Relaxed structures: Fm-3m CaF2(111) on F-43m GaN(111)A

3 cells of CaF2(111) on 4 of GaN(111)A, with [11-2] along [10-1]; the film is strained by −4.3% and −4.3% in the plane and +4.8% along its normal. The learned potential PET-MAD placed the film on the substrate, for up to three pairs of terminations. DFT then relaxed up to 6 Å on each side of the interface, with the rest of the substrate held and the rest of the film rigid, and the same atoms of each slab alone.

The interface (18 Ca, 36 F, 36 Ga and 36 N atoms), relaxed in r2SCAN+rVV10:
126
Lattice="6.359 0 0 -3.1795 5.5071 0 0 0 57.6" pbc="T T F"
Ga -1.561 2.764 6.957
N -1.587 2.752 8.885
N 0.002 0 9.008
N 3.179 0 9.008
N 1.591 2.751 9.009
Ga 1.591 0.917 9.414
Ga 4.771 0.885 9.473
Ga 0.03 3.687 9.476
Ga 3.155 3.686 9.473
N 1.592 0.918 11.48
N 4.771 0.925 11.48
N -0.004 3.667 11.482
N 3.188 3.667 11.48
Ga 0.008 1.832 12.08
Ga 3.177 1.832 12.08
Ga -1.588 4.595 12.08
Ga 1.592 4.589 12.08
N 0 1.836 14.048
N 3.179 1.836 14.048
N -1.59 4.589 14.048
N 1.59 4.589 14.048
Ga 0 0 14.697
Ga 3.18 0 14.697
Ga -1.59 2.754 14.697
Ga 1.59 2.754 14.697
N 0 0 16.644
N 3.18 0 16.644
N -1.59 2.754 16.644
N 1.59 2.754 16.644
Ga 1.59 0.918 17.293
Ga 4.769 0.918 17.293
Ga 0 3.671 17.293
Ga 3.179 3.671 17.293
N 1.59 0.918 19.24
N 4.769 0.918 19.24
N 0 3.671 19.24
N 3.179 3.671 19.24
Ga 0 1.836 19.889
Ga 3.179 1.836 19.889
Ga -1.59 4.589 19.889
Ga 1.59 4.589 19.889
N 0 1.836 21.836
N 3.179 1.836 21.836
N -1.59 4.589 21.836
N 1.59 4.589 21.836
Ga 0 0 22.485
Ga 3.179 0 22.485
Ga -1.59 2.754 22.485
Ga 1.59 2.754 22.485
N 0 0 24.433
N 3.179 0 24.433
N -1.59 2.754 24.433
N 1.59 2.754 24.433
Ga 1.59 0.918 25.081
Ga 4.769 0.918 25.081
Ga 0 3.671 25.081
Ga 3.179 3.671 25.081
N 1.571 0.932 27.025
N 4.755 0.898 27.02
N 0.002 3.669 27.028
N 3.211 3.675 27.027
Ga 3.172 1.834 27.613
Ga -0.036 1.815 27.692
Ga -1.58 4.624 27.708
Ga 1.623 4.575 27.686
N -0.093 1.808 29.631
N 3.16 1.832 29.601
N 1.669 4.536 29.618
N -1.53 4.666 29.66
Ga 1.499 2.719 30.013
Ga -1.617 2.83 30.03
Ga 0.119 5.48 30.057
Ca -3.14 5.504 31.185
F 1.215 2.491 31.941
F 4.277 3.151 31.928
F 3.934 0.117 31.991
F 1.588 0.052 33.138
Ca -0.224 3.766 33.338
Ca 2.956 1.859 33.354
F 5.059 1.986 34.133
F 1.865 3.659 34.144
F 2.856 1.723 35.631
F -0.331 3.925 35.62
F 6.181 0.07 35.823
Ca 5.052 1.877 36.475
Ca 1.871 3.77 36.475
Ca 1.812 0.068 36.752
F 3.989 0.068 37.446
F 0.782 1.997 37.417
F 3.963 3.649 37.418
F 1.856 0.068 39.018
F 5.035 1.904 39.018
F 1.856 3.739 39.018
Ca 3.975 0.068 39.874
Ca 0.796 1.903 39.874
Ca 3.976 3.739 39.874
F 6.095 0.066 40.729
F 2.915 1.902 40.729
F -0.265 3.738 40.729
F 3.975 0.068 42.303
F 0.796 1.904 42.303
F 3.975 3.739 42.303
Ca 6.095 0.068 43.159
Ca 2.916 1.903 43.159
Ca -0.264 3.739 43.159
F 1.855 0.066 44.013
F 5.035 1.902 44.013
F 1.855 3.738 44.013
F 6.094 0.064 45.587
F 2.914 1.9 45.587
F -0.265 3.736 45.587
Ca 1.85 0.065 46.45
Ca 5.03 1.901 46.45
Ca 1.85 3.737 46.45
F 3.973 0.063 47.303
F 0.794 1.899 47.303
F 3.973 3.734 47.303
F 1.859 0.066 48.854
F 5.039 1.902 48.854
F 1.86 3.738 48.854
Ca 3.977 0.064 49.722
Ca 0.798 1.899 49.722
Ca 3.977 3.735 49.722
F 6.098 0.066 50.618
F 2.919 1.902 50.618
F -0.261 3.737 50.618

The strained slab of Fm-3m CaF2(111) alone (18 Ca and 36 F atoms), relaxed in r2SCAN+rVV10:
54
Lattice="6.359 0 0 -3.1795 5.5071 0 0 0 32" pbc="T T F"
F 3.973 0.062 6.923
F 0.794 1.897 6.924
F 3.973 3.733 6.924
Ca 6.092 0.061 7.807
Ca 2.913 1.897 7.808
Ca -0.267 3.733 7.807
F 1.853 0.061 8.668
F 5.033 1.897 8.668
F 1.853 3.733 8.668
F 6.093 0.061 10.218
F 2.914 1.897 10.218
F -0.266 3.732 10.219
Ca 1.854 0.061 11.075
Ca 5.033 1.897 11.076
Ca 1.853 3.732 11.076
F 3.973 0.061 11.932
F 0.794 1.896 11.932
F 3.973 3.732 11.932
F 1.854 0.061 13.497
F 5.034 1.897 13.497
F 1.854 3.732 13.497
Ca 3.974 0.061 14.353
Ca 0.795 1.896 14.353
Ca 3.974 3.732 14.353
F 6.093 0.059 15.208
F 2.914 1.895 15.208
F -0.266 3.731 15.208
F 3.974 0.061 16.782
F 0.795 1.897 16.782
F 3.974 3.732 16.782
Ca 6.094 0.061 17.637
Ca 2.914 1.896 17.637
Ca -0.265 3.732 17.637
F 1.854 0.059 18.492
F 5.033 1.895 18.492
F 1.854 3.731 18.492
F 6.092 0.057 20.065
F 2.913 1.893 20.065
F -0.267 3.728 20.065
Ca 1.849 0.058 20.929
Ca 5.029 1.894 20.929
Ca 1.849 3.73 20.929
F 3.972 0.056 21.782
F 0.792 1.891 21.782
F 3.972 3.727 21.782
F 1.858 0.059 23.333
F 5.038 1.895 23.333
F 1.858 3.731 23.333
Ca 3.976 0.057 24.201
Ca 0.797 1.892 24.201
Ca 3.976 3.728 24.201
F 6.097 0.059 25.096
F 2.917 1.895 25.096
F -0.262 3.73 25.096

The interface (18 Ca, 36 F, 36 Ga and 36 N atoms), relaxed in r2SCAN+rVV10:
126
Lattice="6.359 0 0 -3.1795 5.5071 0 0 0 56" pbc="T T F"
N 1.621 2.769 7.036
N 4.746 2.767 7.038
N 3.185 5.475 7.038
Ga 1.376 1.044 7.65
Ga 3.185 3.671 7.581
Ga 4.993 1.042 7.652
Ga 0.004 3.416 7.651
N 1.61 0.908 9.582
N 4.754 0.907 9.582
N 0.002 3.691 9.582
N 3.182 3.671 9.601
Ga 3.182 1.857 10.221
Ga -1.606 4.579 10.22
Ga 1.61 4.579 10.221
Ga 0.002 1.836 10.251
N 0 1.836 12.172
N 3.179 1.836 12.172
N -1.59 4.589 12.172
N 1.59 4.589 12.172
Ga 0 0 12.821
Ga 3.18 0 12.821
Ga -1.59 2.754 12.821
Ga 1.59 2.754 12.821
N 0 0 14.768
N 3.18 0 14.768
N -1.59 2.754 14.768
N 1.59 2.754 14.768
Ga 1.59 0.918 15.417
Ga 4.769 0.918 15.417
Ga 0 3.671 15.417
Ga 3.179 3.671 15.417
N 1.59 0.918 17.364
N 4.769 0.918 17.364
N 0 3.671 17.364
N 3.179 3.671 17.364
Ga 0 1.836 18.014
Ga 3.179 1.836 18.014
Ga -1.59 4.589 18.014
Ga 1.59 4.589 18.014
N 0 1.836 19.96
N 3.179 1.836 19.96
N -1.59 4.589 19.96
N 1.59 4.589 19.96
Ga 0 0 20.61
Ga 3.179 0 20.61
Ga -1.59 2.754 20.61
Ga 1.59 2.754 20.61
N 0 0 22.557
N 3.179 0 22.557
N -1.59 2.754 22.557
N 1.59 2.754 22.557
Ga 1.59 0.918 23.206
Ga 4.769 0.918 23.206
Ga 0 3.671 23.206
Ga 3.179 3.671 23.206
N 1.574 0.919 25.13
N 4.779 0.888 25.147
N 3.159 3.703 25.149
N 0.019 3.686 25.179
Ga 3.181 1.841 25.688
Ga -0.009 1.834 25.783
Ga -1.594 4.6 25.777
Ga 1.595 4.596 25.938
N 3.202 1.86 27.556
N -0.044 1.852 27.729
N -1.584 4.587 27.714
N 1.609 4.605 28.048
Ga 4.725 2.765 28.175
Ga 1.62 2.587 28.432
Ga 3.07 0.141 28.458
Ga 0.178 0.099 28.569
N 1.77 1.051 29.744
F 4.183 2.659 30.03
F 2.821 5.077 30.694
F 0.052 3.406 30.822
Ca 2.081 3.129 31.549
Ca -1.264 5.082 31.588
Ca 5.325 1.538 31.689
F 0.804 5.422 32.42
F 4.097 3.253 32.535
F 1.006 1.422 32.568
F 1.957 3.375 33.983
F 5.217 1.517 34.078
F -1.213 5.13 34.087
Ca 0.942 1.502 34.944
Ca 4.098 3.339 34.934
Ca 0.917 5.186 34.871
F 3.051 1.509 35.76
F -0.12 3.346 35.78
F 3.029 5.171 35.775
F 0.924 1.51 37.336
F 4.104 3.346 37.336
F 0.924 5.182 37.336
Ca 3.044 1.51 38.192
Ca -0.135 3.346 38.192
Ca 3.044 5.181 38.192
F 5.163 1.508 39.047
F 1.984 3.344 39.047
F -1.196 5.18 39.047
F 3.044 1.51 40.62
F -0.135 3.346 40.62
F 3.044 5.182 40.62
Ca 5.164 1.51 41.476
Ca 1.984 3.346 41.476
Ca -1.195 5.181 41.476
F 0.924 1.508 42.331
F 4.104 3.344 42.331
F 0.924 5.18 42.331
F 5.162 1.506 43.904
F 1.983 3.342 43.904
F -1.197 5.178 43.904
Ca 0.919 1.508 44.768
Ca 4.099 3.343 44.768
Ca 0.919 5.179 44.768
F 3.042 1.505 45.621
F -0.137 3.341 45.621
F 3.042 5.176 45.621
F 0.928 1.508 47.172
F 4.108 3.344 47.172
F 0.928 5.18 47.172
Ca 3.046 1.506 48.04
Ca -0.133 3.341 48.04
Ca 3.046 5.177 48.04
F 5.167 1.508 48.935
F 1.988 3.344 48.935
F -1.192 5.18 48.935
